Relaxed crystal structures

K3NaO (Pm-3m), relaxed in r2SCAN+rVV10:
{"group": "Pm-3m", "cell": {"a": 5.517}, "sites": [["K", "3d", 0.5, 0, 0], ["O", "1a", 0, 0, 0], ["Na", "1b", 0.5, 0.5, 0.5]]}

K3NaO (P63/mmc), relaxed in r2SCAN+rVV10:
{"group": "P6_3/mmc", "cell": {"a": 8.472, "c": 6.948}, "sites": [["K", "6h", 0.1298, 0.2596, 0.25], ["O", "2a", 0, 0, 0], ["Na", "2d", "1/3", "2/3", 0.75]]}

CsK2OI (P4/mmm), relaxed in r2SCAN+rVV10:
{"group": "P4/mmm", "cell": {"a": 5.35, "c": 5.737}, "sites": [["K", "2f", 0, 0.5, 0], ["Cs", "1b", 0, 0, 0.5], ["O", "1a", 0, 0, 0], ["I", "1d", 0.5, 0.5, 0.5]]}

K16ZrPb12O4 (P-43n), relaxed in r2SCAN+rVV10:
{"group": "P-43n", "cell": {"a": 13.007}, "sites": [["K", "8e", 0.3515, 0.3515, 0.3515], ["K", "24i", 0.3025, 0.135, 0.0773], ["Pb", "24i", 0.0712, 0.336, 0.4076], ["Zr", "2a", 0, 0, 0], ["O", "8e", 0.0884, 0.0884, 0.0884]]}

Cs2K5O2I3 (I4/mmm), relaxed in r2SCAN+rVV10:
{"group": "I4/mmm", "cell": {"a": 5.367, "c": 28.874}, "sites": [["K", "2a", 0, 0, 0], ["K", "8g", 0, 0.5, 0.0897], ["Cs", "4e", 0, 0, 0.1861], ["O", "4e", 0, 0, 0.0909], ["I", "2b", 0, 0, 0.5], ["I", "4e", 0, 0, 0.326]]}

Cs2K7O3I3 (Cmmm), relaxed in r2SCAN+rVV10:
{"group": "Cmmm", "cell": {"a": 7.522, "b": 22.471, "c": 5.609}, "sites": [["K", "2d", 0, 0, 0.5], ["K", "8p", 0.25, 0.0823, 0], ["K", "4e", 0.25, 0.25, 0], ["Cs", "4j", 0, 0.3306, 0.5], ["O", "2a", 0, 0, 0], ["O", "4i", 0, 0.3326, 0], ["I", "4j", 0, 0.1597, 0.5], ["I", "2c", 0.5, 0, 0.5]]}

CsK5O2I2 (P4/mmm), relaxed in r2SCAN+rVV10:
{"group": "P4/mmm", "cell": {"a": 7.492, "c": 5.528}, "sites": [["K", "4j", 0.2506, 0.2506, 0], ["K", "1d", 0.5, 0.5, 0.5], ["Cs", "1b", 0, 0, 0.5], ["O", "1a", 0, 0, 0], ["O", "1c", 0.5, 0.5, 0], ["I", "2e", 0, 0.5, 0.5]]}

Cs3K9O4I4 (P4/mmm), relaxed in r2SCAN+rVV10:
{"group": "P4/mmm", "cell": {"a": 5.33, "c": 22.435}, "sites": [["K", "1a", 0, 0, 0], ["I", "1c", 0.5, 0.5, 0], ["O", "2g", 0, 0, 0.1157], ["K", "4i", 0, 0.5, 0.1182], ["Cs", "2g", 0, 0, 0.244], ["I", "2h", 0.5, 0.5, 0.2462], ["O", "2g", 0, 0, 0.3719], ["K", "4i", 0, 0.5, 0.3722], ["Cs", "1b", 0, 0, 0.5], ["I", "1d", 0.5, 0.5, 0.5]]}

Cs2K7O3I3 (P4/mmm), relaxed in r2SCAN+rVV10:
{"group": "P4/mmm", "cell": {"a": 5.322, "c": 16.698}, "sites": [["K", "1a", 0, 0, 0], ["I", "1c", 0.5, 0.5, 0], ["O", "2g", 0, 0, 0.1556], ["K", "4i", 0, 0.5, 0.1589], ["Cs", "2g", 0, 0, 0.3282], ["I", "2h", 0.5, 0.5, 0.3307], ["O", "1b", 0, 0, 0.5], ["K", "2e", 0, 0.5, 0.5]]}

CsK2OI (P63/mmc), relaxed in r2SCAN+rVV10:
{"group": "P6_3/mmc", "cell": {"a": 7.642, "c": 19.064}, "sites": [["Cs", "6h", 0.5071, 0.0142, 0.25], ["K", "12k", 0.8342, 0.6684, 0.0785], ["O", "2a", 0, 0, 0], ["O", "4f", "1/3", "2/3", 0.8456], ["I", "2b", 0, 0, 0.25], ["I", "4f", "1/3", "2/3", 0.0736]]}

RbK2OI (P4/mmm), relaxed in r2SCAN+rVV10:
{"group": "P4/mmm", "cell": {"a": 5.269, "c": 5.515}, "sites": [["K", "2f", 0, 0.5, 0], ["Rb", "1b", 0, 0, 0.5], ["O", "1a", 0, 0, 0], ["I", "1d", 0.5, 0.5, 0.5]]}

Cs2K7O3I3 (P4/mmm), relaxed in r2SCAN:
{"group": "P4/mmm", "cell": {"a": 5.369, "c": 16.893}, "sites": [["K", "1a", 0, 0, 0], ["I", "1c", 0.5, 0.5, 0], ["O", "2g", 0, 0, 0.155], ["K", "4i", 0, 0.5, 0.1581], ["Cs", "2g", 0, 0, 0.328], ["I", "2h", 0.5, 0.5, 0.3304], ["O", "1b", 0, 0, 0.5], ["K", "2e", 0, 0.5, 0.5]]}
